Relaxed point defects in BiSc3O6 (Ia-3)

Each is one defect in a periodic cell, named by the atoms that it adds and removes. Nearby atoms may have rearranged, and its site needn't be the most stable one. Unless it was free, the lattice is the bulk crystal's, which may come from another functional.

One O vacancy (Bi8O47Sc24, charge +2), loosely relaxed in r2SCAN:
79
Lattice="0 0 -10.1625 0 10.1625 0 10.1625 0 0" pbc="T T T"
Sc 7.671 5.321 -10.151
Sc 5.09 2.531 -9.886
Sc 10.153 7.601 -9.87
O 6.549 3.861 -9.179
O 8.623 8.904 -9.152
O 3.593 1.182 -9.058
O 1.507 6.249 -9.145
O 4.058 8.623 -9.084
O 9.09 1.478 -8.94
O 6.141 6.547 -8.932
O 1.196 3.438 -8.821
O 6.269 0.972 -8.744
O 3.875 4.102 -8.722
O 9.049 5.981 -8.74
O 1.132 9.176 -8.722
Sc 4.851 9.965 -7.838
Sc 9.87 0.034 -7.615
Bi 7.551 2.505 -7.593
Sc 0.328 5.038 -7.596
Sc 5.322 5.068 -7.605
Bi 2.462 7.663 -7.618
Bi 2.696 2.608 -7.482
Bi 7.742 7.505 -7.543
O 1.215 1.067 -6.587
O 3.86 6.141 -6.564
O 6.324 9.074 -6.639
O 5.553 3.297 -6.481
O 8.944 4.096 -6.531
O 0.953 6.533 -6.278
O 9.233 8.752 -6.249
O 3.68 9.262 -6.222
O 8.722 1.202 -6.06
O 1.47 3.912 -6.056
O 6.475 6.13 -6.035
Sc 10.156 2.558 -5.361
Sc 5.1 7.629 -5.411
Sc 2.37 0.236 -5.052
Sc 7.64 9.882 -5.091
Sc 7.762 4.861 -4.999
Sc 2.539 5.409 -5.049
Sc 0.006 7.627 -4.784
Sc 5.146 2.691 -4.659
O 6.588 1.235 -4.091
O 8.723 6.315 -4.076
O 1.475 8.925 -4.088
O 3.912 1.084 -3.983
O 3.588 3.956 -4.001
O 0.965 1.448 -3.87
O 9.208 3.648 -3.856
O 4.094 6.611 -3.903
O 6.089 8.724 -3.95
O 6.286 4.122 -3.697
O 1.202 6.08 -3.603
O 8.972 9.19 -3.614
Sc 5.333 0.027 -2.628
Sc 0.248 0.009 -2.497
Bi 2.575 2.505 -2.515
Bi 7.647 2.54 -2.483
Sc 4.793 5.127 -2.539
Sc 9.938 5.07 -2.486
Bi 2.549 7.643 -2.495
Bi 7.626 7.649 -2.527
O 3.743 9.422 -1.618
O 6.314 6.035 -1.452
O 8.944 0.985 -1.434
O 1.252 4.045 -1.43
O 6.027 1.46 -1.237
O 4.123 3.625 -1.199
O 9.189 6.54 -1.202
O 0.951 8.707 -1.182
O 1.413 1.2 -0.954
O 3.676 6.266 -0.996
O 6.456 8.974 -1.021
O 8.785 3.87 -0.935
Sc 5.177 7.51 -0.268
Sc 0.024 2.511 -0.199
Sc 7.595 0.242 -0.002
Sc 2.601 4.795 -0.01
Sc 2.487 9.909 -0.017

One Sc vacancy (Bi8O48Sc23, charge -3), relaxed in r2SCAN:
79
Lattice="0 0 -10.1625 0 10.1625 0 10.1625 0 0" pbc="T T T"
Sc 2.523 9.871 -10.158
Sc 2.563 4.792 -10.143
Sc 7.637 5.347 -10.115
Sc 0.036 7.673 -9.901
Sc 5.124 2.543 -9.84
O 8.614 8.849 -9.582
O 3.629 1.189 -9.195
O 8.911 1.666 -9.168
O 6.627 3.837 -9.083
O 1.485 6.212 -9.135
O 0.963 3.603 -8.976
O 6.069 6.501 -9.013
O 4.137 8.678 -8.956
O 1.27 9.03 -8.855
O 6.242 0.925 -8.732
O 3.932 4.103 -8.714
O 8.962 6.116 -8.654
Bi 7.664 7.811 -7.723
Bi 2.484 2.5 -7.609
Sc 0.279 5.081 -7.625
Sc 5.42 5.081 -7.625
Bi 2.485 7.661 -7.64
Sc 4.785 10.161 -7.624
Bi 7.662 2.352 -7.526
O 8.962 4.045 -6.593
O 3.932 6.059 -6.536
O 6.244 9.237 -6.517
O 1.27 1.131 -6.391
O 4.138 1.484 -6.293
O 0.963 6.559 -6.274
O 6.067 3.662 -6.238
O 6.627 6.324 -6.167
O 1.486 3.951 -6.115
O 8.916 8.501 -6.082
O 3.63 8.973 -6.054
O 8.616 1.314 -5.669
Sc 5.124 7.619 -5.41
Sc 0.036 2.49 -5.347
Sc 2.523 0.29 -5.09
Sc 7.637 4.815 -5.133
Sc 2.564 5.37 -5.106
Sc 7.653 9.834 -5.05
Sc 5.076 2.546 -4.802
Sc 10.114 7.614 -4.792
O 3.594 3.87 -4.076
O 1.429 8.984 -4.134
O 6.431 1.16 -4.037
O 8.681 6.256 -4.039
O 9.216 3.667 -3.901
O 4.158 6.515 -3.918
O 6.08 8.654 -3.877
O 1.003 1.503 -3.789
O 3.848 0.971 -3.619
O 6.279 4.122 -3.644
O 1.219 6.057 -3.63
O 8.976 9.158 -3.536
Bi 7.648 2.533 -2.62
Bi 2.567 7.653 -2.604
Sc 0.291 0 -2.541
Bi 2.569 2.508 -2.48
Sc 4.817 5.082 -2.544
Sc 9.887 5.081 -2.543
Bi 7.65 7.631 -2.464
Sc 5.366 10.161 -2.545
O 8.974 1.007 -1.551
O 1.221 4.104 -1.458
O 3.847 9.192 -1.469
O 6.281 6.04 -1.445
O 1.004 8.659 -1.294
O 6.078 1.506 -1.211
O 4.161 3.647 -1.17
O 9.218 6.494 -1.184
O 6.43 9.004 -1.051
O 1.427 1.177 -0.951
O 8.684 3.907 -1.048
O 3.594 6.292 -1.008
Sc 10.113 2.548 -0.294
Sc 5.076 7.617 -0.284
Sc 7.651 0.329 -0.037

One interstitial O atom (Bi8O49Sc24, charge -2), relaxed in r2SCAN:
81
Lattice="0 0 -10.1625 0 10.1625 0 10.1625 0 0" pbc="T T T"
Sc 2.552 4.845 -10.16
Sc 7.668 5.399 -10.153
Sc 2.562 9.845 -10.137
Sc 10.065 7.799 -9.981
Sc 5.11 2.527 -9.855
O 6.535 3.929 -9.202
O 3.618 1.205 -9.146
O 9.213 1.414 -9.059
O 1.531 6.28 -9.124
O 1.018 3.619 -8.958
O 6.134 6.601 -8.892
O 4.074 8.683 -8.911
O 9.042 6.128 -8.762
O 8.547 8.997 -8.842
O 3.903 4.11 -8.738
O 1.101 9.209 -8.748
O 6.278 1.039 -8.633
Bi 7.658 2.581 -7.703
Sc 4.847 0.001 -7.611
Sc 9.848 0.023 -7.6
Bi 2.566 2.566 -7.598
Sc 0.308 5.109 -7.634
Sc 5.352 5.099 -7.613
Bi 2.46 7.656 -7.579
Bi 7.737 7.53 -7.46
O 3.795 6.051 -6.62
O 1.207 1.016 -6.544
O 8.954 4.199 -6.545
O 6.313 9.123 -6.544
O 6.052 3.542 -6.366
O 4.111 1.422 -6.262
O 0.959 6.533 -6.232
O 9.266 8.76 -6.225
O 8.686 1.249 -6.088
O 1.423 3.901 -6.052
O 6.417 6.193 -6
O 3.621 8.954 -5.964
Sc 0.005 2.549 -5.316
Sc 5.103 7.64 -5.329
Sc 2.528 0.305 -5.052
Sc 7.64 4.831 -5.062
Sc 2.549 5.35 -5.063
Sc 7.62 9.937 -5.068
Sc 5.099 2.547 -4.811
Sc 0.011 7.665 -4.761
O 3.542 3.793 -4.11
O 8.748 6.291 -4.11
O 6.602 1.268 -4.031
O 4.163 6.415 -3.969
O 1.401 9.039 -4.035
O 1.043 1.531 -3.885
O 9.125 3.617 -3.852
O 6.052 8.745 -3.869
O 6.194 4.161 -3.745
O 8.936 9.219 -3.709
O 3.931 0.956 -3.628
O 1.271 6.133 -3.56
Bi 2.703 7.736 -2.632
Sc 5.402 0.009 -2.495
Bi 2.584 2.457 -2.503
Sc 4.833 5.102 -2.522
Sc 9.941 5.092 -2.546
Bi 7.532 2.699 -2.428
Bi 7.737 7.734 -2.426
Sc 0.182 10.058 -2.356
O 8.997 1.315 -1.612
O 1.251 4.071 -1.479
O 6.294 6.05 -1.414
O 3.939 9.263 -1.399
O 4.197 3.622 -1.205
O 9.222 6.448 -1.227
O 1.321 8.546 -1.167
O 6.126 1.403 -1.123
O 9.06 9.054 -1.103
O 3.619 6.313 -1.039
O 1.414 1.099 -0.949
O 8.761 3.934 -0.898
O 6.452 8.936 -0.942
Sc 0.025 2.56 -0.314
Sc 5.094 7.618 -0.223
Sc 7.805 0.179 -0.101

One interstitial O atom (Bi8O49Sc24, charge -1, atomic moments summing to 0.9 μB), relaxed in r2SCAN:
81
Lattice="0 0 -10.1625 0 10.1625 0 10.1625 0 0" pbc="T T T"
Sc 2.551 4.842 -10.152
Sc 7.648 5.402 -10.152
Sc 2.57 9.851 -10.135
Sc 10.066 7.811 -9.963
Sc 5.113 2.527 -9.858
O 3.635 1.202 -9.154
O 6.535 3.927 -9.2
O 1.522 6.288 -9.132
O 9.217 1.423 -9.048
O 1.009 3.633 -8.96
O 6.124 6.591 -8.92
O 4.081 8.69 -8.92
O 8.566 9.006 -8.854
O 9.023 6.129 -8.761
O 3.898 4.102 -8.721
O 1.112 9.215 -8.739
O 6.29 1.028 -8.642
Bi 7.659 2.576 -7.694
Sc 4.844 0.01 -7.613
Sc 9.851 0.025 -7.592
Bi 2.552 2.551 -7.611
Sc 0.303 5.111 -7.635
Sc 5.354 5.092 -7.616
Bi 2.468 7.658 -7.583
Bi 7.711 7.546 -7.489
O 3.819 6.064 -6.601
O 1.203 1.008 -6.528
O 8.962 4.196 -6.533
O 6.307 9.123 -6.53
O 4.106 1.441 -6.267
O 6.067 3.562 -6.341
O 0.96 6.534 -6.235
O 9.23 8.739 -6.22
O 8.693 1.24 -6.08
O 1.443 3.896 -6.058
O 6.445 6.21 -6.015
O 3.631 8.961 -5.965
Sc 0.013 2.548 -5.32
Sc 5.098 7.627 -5.337
Sc 2.527 0.301 -5.05
Sc 7.628 4.822 -5.066
Sc 2.549 5.352 -5.068
Sc 7.634 9.917 -5.081
Sc 5.092 2.544 -4.808
Sc 0.011 7.646 -4.759
O 3.562 3.816 -4.096
O 6.593 1.239 -4.038
O 8.702 6.312 -4.049
O 4.154 6.438 -3.953
O 1.399 9.024 -4.034
O 1.031 1.522 -3.873
O 9.124 3.631 -3.856
O 6.114 8.7 -3.847
O 6.213 4.143 -3.714
O 8.939 9.174 -3.697
O 3.928 0.959 -3.628
O 1.243 6.123 -3.57
Bi 2.678 7.712 -2.618
Sc 5.404 0.009 -2.513
Bi 2.579 2.465 -2.502
Bi 7.549 2.671 -2.455
Sc 4.826 5.096 -2.532
Sc 9.92 5.081 -2.532
Bi 7.747 7.745 -2.415
Sc 0.201 10.062 -2.35
O 9.008 1.307 -1.596
O 1.241 4.079 -1.47
O 6.315 6.112 -1.459
O 3.944 9.234 -1.418
O 4.197 3.629 -1.199
O 9.176 6.462 -1.223
O 1.311 8.564 -1.156
O 6.132 1.403 -1.141
O 9.051 9.048 -1.112
O 3.633 6.306 -1.037
O 6.467 8.941 -0.987
O 1.423 1.113 -0.944
O 8.738 3.94 -0.935
Sc 0.027 2.569 -0.31
Sc 5.082 7.633 -0.243
Sc 7.813 0.199 -0.098

One interstitial Sc atom (Bi8O48Sc25, charge +3), relaxed in r2SCAN:
81
Lattice="0 0 -10.1625 0 10.1625 0 10.1625 0 0" pbc="T T T"
Sc 0.011 10.158 -10.161
Sc 2.605 4.832 -10.129
Sc 2.868 9.943 -10.086
Sc 5.111 2.618 -9.866
Sc 10.085 7.296 -9.943
O 8.742 8.891 -9.422
O 1.533 6.347 -9.168
O 3.796 1.219 -9.138
O 6.544 3.892 -9.139
O 6.039 6.489 -9.009
O 4.155 8.719 -8.95
O 9.44 1.431 -8.891
O 1.021 3.786 -8.946
O 8.949 6.009 -8.718
O 1.286 9.447 -8.724
O 6.355 0.993 -8.622
O 3.883 4.061 -8.641
Bi 7.583 7.633 -7.684
Sc 4.836 0.035 -7.553
Bi 2.515 2.513 -7.649
Bi 7.688 2.583 -7.638
Sc 5.373 5.077 -7.606
Bi 2.53 7.685 -7.583
Sc 0.299 5.11 -7.547
Sc 9.939 0.072 -7.303
O 3.887 6.138 -6.573
O 9.013 4.124 -6.488
O 6.272 9.137 -6.546
O 1.215 1.024 -6.371
O 4.059 1.52 -6.275
O 6.141 3.585 -6.277
O 1.025 6.549 -6.271
O 9.166 8.627 -6.345
O 1.523 3.884 -6.103
O 6.573 6.275 -6.136
O 8.715 1.212 -6.017
O 3.671 9.009 -6.04
Sc 5.082 7.607 -5.374
Sc 0.034 2.606 -5.329
Sc 2.615 0.296 -5.052
Sc 7.608 4.787 -5.08
Sc 2.557 5.374 -5.084
Sc 7.547 9.866 -5.11
Sc 5.08 2.555 -4.789
Sc 10.13 7.556 -4.832
O 6.488 1.15 -4.124
O 8.644 6.276 -4.063
O 1.445 8.952 -4.148
O 3.592 3.886 -4.027
O 9.14 3.614 -3.889
O 4.025 6.573 -3.885
O 6.1 8.641 -3.884
O 0.994 1.535 -3.814
O 8.943 9.142 -3.787
O 1.154 6.039 -3.672
O 3.889 1.021 -3.611
O 6.28 4.023 -3.587
Sc 0.223 10.088 -2.858
Bi 7.637 2.475 -2.581
Sc 4.788 5.081 -2.556
Sc 9.865 5.053 -2.617
Sc 5.331 10.129 -2.605
Bi 2.579 2.528 -2.479
Bi 2.478 7.581 -2.526
Bi 7.647 7.645 -2.517
O 6.274 6.102 -1.521
O 3.821 9.161 -1.532
O 8.898 0.729 -1.428
O 1.208 4.149 -1.444
O 0.72 8.72 -1.272
O 6.018 1.443 -1.208
O 4.123 3.671 -1.152
O 9.134 6.369 -1.218
O 8.623 3.809 -0.993
O 3.613 6.271 -1.022
O 6.382 8.944 -1.018
O 1.439 1.268 -0.734
Sc 5.055 7.546 -0.298
Sc 0.072 2.856 -0.224
Sc 7.31 0.224 -0.07
Sc 7.553 5.327 -0.035

One interstitial Bi atom (Bi9O48Sc24, charge +5), loosely relaxed in r2SCAN:
81
Lattice="0 0 -10.1625 0 10.1625 0 10.1625 0 0" pbc="T T T"
Sc 5.091 2.537 -9.953
Sc 0.001 7.678 -9.897
O 1.462 6.36 -9.267
O 3.749 1.104 -9.223
O 6.593 3.893 -9.237
O 0.944 3.744 -9.058
O 6.153 6.558 -9.111
O 8.756 9.012 -9.091
O 4.125 8.622 -9.011
O 9.378 1.537 -8.882
O 3.947 4.099 -8.874
O 8.978 6.113 -8.796
O 6.364 0.896 -8.702
O 1.288 9.375 -8.622
Bi 1.677 1.669 -8.494
Sc 5.471 5.128 -7.827
Sc 4.84 10.12 -7.652
Bi 7.602 2.523 -7.64
Sc 0.213 5.088 -7.627
Bi 2.527 7.598 -7.641
Bi 7.607 7.604 -7.64
Sc 9.735 10.076 -7.458
Bi 3.365 3.369 -6.799
O 3.742 5.785 -6.664
O 8.839 4.159 -6.579
O 6.24 9.101 -6.48
O 1.108 0.943 -6.418
O 5.8 3.504 -6.415
O 0.927 6.59 -6.27
O 4.107 1.291 -6.221
O 6.446 6.196 -6.185
O 9.063 8.655 -6.166
O 1.291 3.943 -6.06
O 8.625 1.153 -6.041
O 3.589 8.838 -6.008
Sc 5.062 7.543 -5.367
Sc 10.122 2.511 -5.325
Sc 2.541 0.21 -5.075
Sc 7.539 4.793 -5.109
Sc 7.592 9.801 -5.082
Sc 2.338 5.469 -5.033
Sc 10.14 7.628 -4.753
Sc 5.134 2.336 -4.695
O 3.504 3.744 -4.373
O 1.373 8.975 -4.05
O 6.561 1.053 -4.011
O 8.489 6.331 -3.992
O 3.98 6.446 -3.971
O 9.101 3.684 -3.928
O 0.9 1.46 -3.804
O 6.17 8.49 -3.835
O 6.197 3.978 -3.716
O 3.897 0.924 -3.573
O 1.053 6.153 -3.605
O 8.891 9.043 -3.439
Bi 2.526 2.522 -2.565
Bi 7.605 2.523 -2.558
Sc 4.797 5.058 -2.625
Sc 9.805 5.076 -2.575
Bi 2.531 7.607 -2.559
Sc 0.27 0 -2.485
Bi 7.604 7.617 -2.548
Sc 5.417 10.135 -2.535
O 6.333 6.166 -1.674
O 1.158 4.122 -1.541
O 4 9.062 -1.51
O 9.016 1.072 -1.413
O 4.16 3.586 -1.327
O 9.047 6.723 -1.278
O 6.116 1.369 -1.187
O 1.074 8.752 -1.151
O 8.656 3.998 -1.103
O 3.686 6.235 -1.063
O 6.726 8.89 -1.113
O 1.543 1.285 -0.788
Sc 10.079 2.704 -0.432
Sc 5.082 7.589 -0.365
Sc 2.709 9.731 -0.087
Sc 7.683 0.268 -0.001
Sc 2.515 4.836 -0.043
Sc 7.629 5.412 -0.027

O in place of one Sc atom (Bi8O49Sc23, charge +1), loosely relaxed in r2SCAN:
80
Lattice="0 0 -10.1625 0 10.1625 0 10.1625 0 0" pbc="T T T"
Sc 5.172 2.526 -9.86
Sc 0.014 7.637 -9.903
O 8.634 8.841 -9.659
O 8.922 1.67 -9.175
O 3.475 1.244 -9.062
O 6.561 3.888 -9.109
O 1.66 6.227 -9.021
O 6.118 6.556 -9.023
O 1.122 3.527 -8.938
O 4.033 8.604 -8.913
O 6.185 0.954 -8.758
O 9.019 6.153 -8.665
O 1.315 8.934 -8.698
O 3.873 3.94 -8.574
Bi 7.614 7.816 -7.869
Bi 2.534 7.654 -7.652
Sc 4.755 0.032 -7.639
Bi 2.53 2.562 -7.636
Sc 0.33 5.114 -7.633
Sc 5.466 5.082 -7.634
Bi 7.684 2.377 -7.537
O 3.857 6.26 -6.73
O 1.296 1.287 -6.593
O 9.035 4.1 -6.597
O 6.18 9.269 -6.534
O 4.012 1.596 -6.367
O 6.067 3.663 -6.267
O 1.662 3.997 -6.268
O 1.121 6.704 -6.345
O 9.289 9.034 -6.301
O 6.509 6.285 -6.2
O 3.471 8.963 -6.231
O 8.458 7.884 -5.768
O 8.611 1.429 -5.676
Sc 0.006 2.59 -5.38
Sc 5.187 7.679 -5.432
Sc 2.453 0.356 -5.109
Sc 7.656 4.865 -5.11
Sc 2.643 5.438 -5.078
Sc 7.682 9.866 -5.079
Sc 5.107 2.584 -4.811
Sc 0.017 7.658 -4.751
O 6.431 1.153 -4.079
O 3.613 3.908 -4.08
O 1.489 9.027 -4.097
O 4.146 6.529 -3.999
O 1.05 1.519 -3.898
O 9.261 3.692 -3.918
O 8.696 6.227 -3.933
O 6.099 8.661 -3.872
O 3.839 0.968 -3.712
O 6.292 4.114 -3.664
O 1.234 6.107 -3.705
O 9.04 9.191 -3.579
Bi 7.679 2.519 -2.674
Sc 0.329 0.026 -2.561
Sc 5.365 0.018 -2.57
Sc 4.849 5.102 -2.562
Bi 2.597 7.684 -2.593
Bi 2.592 2.52 -2.516
Sc 9.906 5.089 -2.546
Bi 7.703 7.688 -2.46
O 9.014 1.024 -1.553
O 6.306 6.087 -1.47
O 1.265 4.115 -1.433
O 3.831 9.238 -1.421
O 6.098 1.535 -1.243
O 9.251 6.471 -1.158
O 1.047 8.684 -1.226
O 4.148 3.671 -1.13
O 8.705 3.891 -1.067
O 1.456 1.18 -0.992
O 3.631 6.293 -1.031
O 6.401 9.042 -1.043
Sc 10.112 2.51 -0.321
Sc 5.1 7.627 -0.328
Sc 7.659 0.355 -0.072
Sc 2.635 4.77 -0.047
Sc 7.672 5.342 -0.027
Sc 2.459 9.858 -0.017

O in place of one Sc atom (Bi8O49Sc23, charge -1), loosely relaxed in r2SCAN:
80
Lattice="0 0 -10.1625 0 10.1625 0 10.1625 0 0" pbc="T T T"
Sc 5.166 2.547 -9.858
Sc 0.038 7.67 -9.936
O 8.572 8.813 -9.71
O 8.915 1.665 -9.174
O 3.477 1.28 -9.068
O 6.557 3.888 -9.106
O 1.502 6.189 -9.111
O 6.074 6.58 -8.995
O 4.097 8.755 -8.968
O 1.123 3.479 -8.932
O 1.23 9.028 -8.888
O 6.185 0.978 -8.778
O 8.959 6.108 -8.673
O 3.858 3.964 -8.573
Bi 7.618 7.797 -7.865
Sc 4.776 0.015 -7.616
Bi 2.54 2.558 -7.637
Sc 0.31 5.127 -7.647
Sc 5.441 5.113 -7.573
Bi 2.457 7.72 -7.633
Bi 7.675 2.374 -7.536
O 1.34 1.243 -6.592
O 9.025 4.062 -6.6
O 3.923 6.124 -6.583
O 6.267 9.275 -6.574
O 4.041 1.651 -6.375
O 1.664 3.944 -6.261
O 0.963 6.528 -6.269
O 9.341 9.005 -6.281
O 6.101 3.671 -6.24
O 6.576 6.284 -6.202
O 3.663 9.061 -6.081
O 8.477 7.883 -5.76
O 8.634 1.405 -5.686
Sc 0.025 2.565 -5.394
Sc 5.168 7.66 -5.431
Sc 2.518 0.342 -5.108
Sc 7.667 4.853 -5.123
Sc 2.646 5.418 -5.105
Sc 7.699 9.847 -5.091
Sc 5.11 2.603 -4.797
Sc 0.022 7.587 -4.745
O 6.443 1.157 -4.103
O 3.622 3.913 -4.073
O 1.493 9.007 -4.148
O 1.06 1.512 -3.903
O 9.294 3.677 -3.921
O 8.683 6.207 -3.915
O 4.18 6.53 -3.949
O 6.108 8.666 -3.886
O 3.862 1.023 -3.697
O 6.301 4.116 -3.638
O 1.243 6.085 -3.642
O 9.027 9.194 -3.57
Bi 7.696 2.511 -2.683
Sc 0.332 0.017 -2.588
Sc 5.37 0.018 -2.59
Bi 2.605 7.686 -2.606
Bi 2.58 2.541 -2.514
Sc 4.85 5.118 -2.543
Sc 9.905 5.089 -2.533
Bi 7.699 7.688 -2.451
O 9.017 1.018 -1.553
O 6.298 6.096 -1.453
O 3.829 9.261 -1.48
O 1.237 4.104 -1.406
O 6.095 1.561 -1.261
O 1.012 8.666 -1.325
O 9.225 6.459 -1.167
O 4.139 3.687 -1.129
O 8.685 3.875 -1.06
O 6.388 9.068 -1.073
O 1.45 1.188 -1.016
O 3.618 6.321 -0.989
Sc 10.113 2.496 -0.321
Sc 5.071 7.689 -0.302
Sc 7.647 0.354 -0.074
Sc 2.591 4.8 -0.017
Sc 7.658 5.342 -0.017
Sc 2.468 9.881 -0.012

O in place of one Sc atom (Bi8O49Sc23, charge -3), loosely relaxed in r2SCAN:
80
Lattice="0 0 -10.1625 0 10.1625 0 10.1625 0 0" pbc="T T T"
Sc 2.578 4.82 -10.151
Sc 5.151 2.569 -9.868
Sc 0.06 7.693 -9.922
O 8.597 8.836 -9.695
O 3.655 1.209 -9.233
O 8.936 1.678 -9.177
O 6.638 3.877 -9.096
O 1.514 6.248 -9.124
O 0.954 3.641 -8.995
O 6.107 6.56 -9.029
O 4.139 8.69 -8.953
O 1.266 9.073 -8.894
O 6.255 0.966 -8.752
O 3.939 4.106 -8.732
O 8.96 6.144 -8.671
Bi 7.609 7.793 -7.872
Sc 4.8 0.031 -7.638
Bi 2.47 2.508 -7.65
Sc 0.287 5.112 -7.633
Sc 5.42 5.086 -7.628
Bi 2.46 7.725 -7.621
Bi 7.682 2.392 -7.536
O 8.965 4.098 -6.608
O 3.902 6.092 -6.588
O 6.264 9.263 -6.559
O 1.263 1.148 -6.409
O 4.121 1.507 -6.314
O 6.062 3.654 -6.262
O 0.95 6.584 -6.274
O 9.334 9.032 -6.287
O 1.511 3.976 -6.156
O 6.568 6.29 -6.22
O 3.663 9.002 -6.046
O 8.472 7.901 -5.774
O 8.57 1.44 -5.608
Sc 0.055 2.526 -5.361
Sc 5.156 7.641 -5.424
Sc 2.537 0.324 -5.107
Sc 7.656 4.858 -5.135
Sc 2.59 5.388 -5.133
Sc 7.683 9.851 -5.085
Sc 5.081 2.548 -4.821
Sc 0.022 7.611 -4.752
O 6.412 1.122 -4.081
O 3.607 3.885 -4.103
O 1.477 9.014 -4.124
O 4.18 6.507 -3.954
O 9.277 3.711 -3.93
O 8.659 6.233 -3.923
O 6.108 8.639 -3.864
O 1.026 1.536 -3.804
O 6.309 4.103 -3.655
O 1.22 6.106 -3.654
O 3.851 0.994 -3.626
O 9.02 9.208 -3.569
Bi 7.71 2.497 -2.723
Sc 0.331 0.022 -2.561
Sc 5.378 0.019 -2.566
Sc 4.862 5.098 -2.564
Bi 2.604 7.671 -2.624
Bi 2.589 2.54 -2.492
Sc 9.897 5.093 -2.546
Bi 7.712 7.7 -2.438
O 9.012 1.017 -1.553
O 1.241 4.127 -1.462
O 6.314 6.088 -1.474
O 3.852 9.211 -1.48
O 6.133 1.558 -1.259
O 1.022 8.651 -1.328
O 4.19 3.681 -1.191
O 9.243 6.466 -1.158
O 8.67 3.883 -1.104
O 1.447 1.194 -0.971
O 3.619 6.312 -1.016
O 6.397 9.061 -1.045
Sc 10.121 2.556 -0.315
Sc 5.066 7.669 -0.312
Sc 7.664 0.374 -0.064
Sc 7.673 5.345 -0.012
Sc 2.539 9.898 -0.012

O in place of one Sc atom (Bi8O49Sc23, charge -5), loosely relaxed in r2SCAN:
80
Lattice="0 0 -10.1625 0 10.1625 0 10.1625 0 0" pbc="T T T"
Sc 2.623 4.805 -10.158
Sc 7.752 0.301 -10.069
Sc 7.669 5.301 -10.078
Sc 2.488 9.858 -10.117
Sc 0.129 7.543 -9.99
Sc 5.157 2.607 -9.819
O 8.805 2.043 -9.288
O 3.505 1.219 -9.16
O 6.62 3.892 -9.067
O 1.608 6.196 -9.072
O 1.063 3.588 -8.985
O 6.083 6.569 -8.98
O 4.056 8.681 -8.909
O 1.168 8.981 -8.88
O 6.039 1.09 -8.728
O 3.979 4.148 -8.732
O 9.066 6.048 -8.749
O 8.219 10.08 -8.133
Bi 7.787 8.037 -7.737
Bi 2.565 2.568 -7.574
Sc 0.272 5.04 -7.614
Sc 5.496 5.116 -7.608
Bi 2.409 7.688 -7.553
Sc 4.759 10.155 -7.601
Bi 7.703 2.066 -7.489
O 8.987 3.993 -6.59
O 3.912 6.084 -6.565
O 6.212 9.13 -6.523
O 1.302 1.159 -6.428
O 4.159 1.437 -6.251
O 0.896 6.545 -6.252
O 6.064 3.656 -6.215
O 1.489 3.98 -6.065
O 6.646 6.303 -6.147
O 3.64 8.955 -5.962
O 8.859 8.424 -5.946
O 8.665 1.278 -5.467
Sc 5.191 7.587 -5.385
Sc 0.056 2.502 -5.339
Sc 2.531 0.302 -5.087
Sc 7.676 4.809 -5.138
Sc 2.615 5.357 -5.082
Sc 7.642 9.781 -4.961
Sc 5.115 2.551 -4.804
Sc 10.103 7.573 -4.71
O 6.383 1.118 -4.051
O 3.592 3.812 -4.079
O 1.38 9.028 -4.15
O 8.704 6.244 -3.973
O 9.254 3.674 -3.939
O 4.245 6.41 -3.946
O 1.056 1.541 -3.76
O 6.1 8.637 -3.798
O 3.832 0.905 -3.597
O 6.325 4.076 -3.609
O 1.318 6.109 -3.606
O 8.98 9.182 -3.46
Bi 2.703 7.752 -2.693
Bi 7.715 2.459 -2.648
Sc 9.94 5.059 -2.613
Sc 0.337 0.003 -2.51
Sc 5.374 0.009 -2.499
Sc 4.913 5.098 -2.524
Bi 2.645 2.463 -2.444
Bi 7.79 7.749 -2.158
O 9.041 1.016 -1.495
O 1.268 4.075 -1.479
O 6.313 6.077 -1.392
O 1.138 8.583 -1.359
O 3.828 9.268 -1.409
O 6.104 1.584 -1.234
O 4.183 3.724 -1.166
O 8.673 3.916 -1.167
O 9.379 6.383 -1.248
O 3.579 6.362 -1.06
O 1.423 1.142 -0.955
O 6.324 9.081 -0.942
Sc 10.155 2.62 -0.356
Sc 5.06 7.63 -0.224
O 8.659 8.626 -0.119
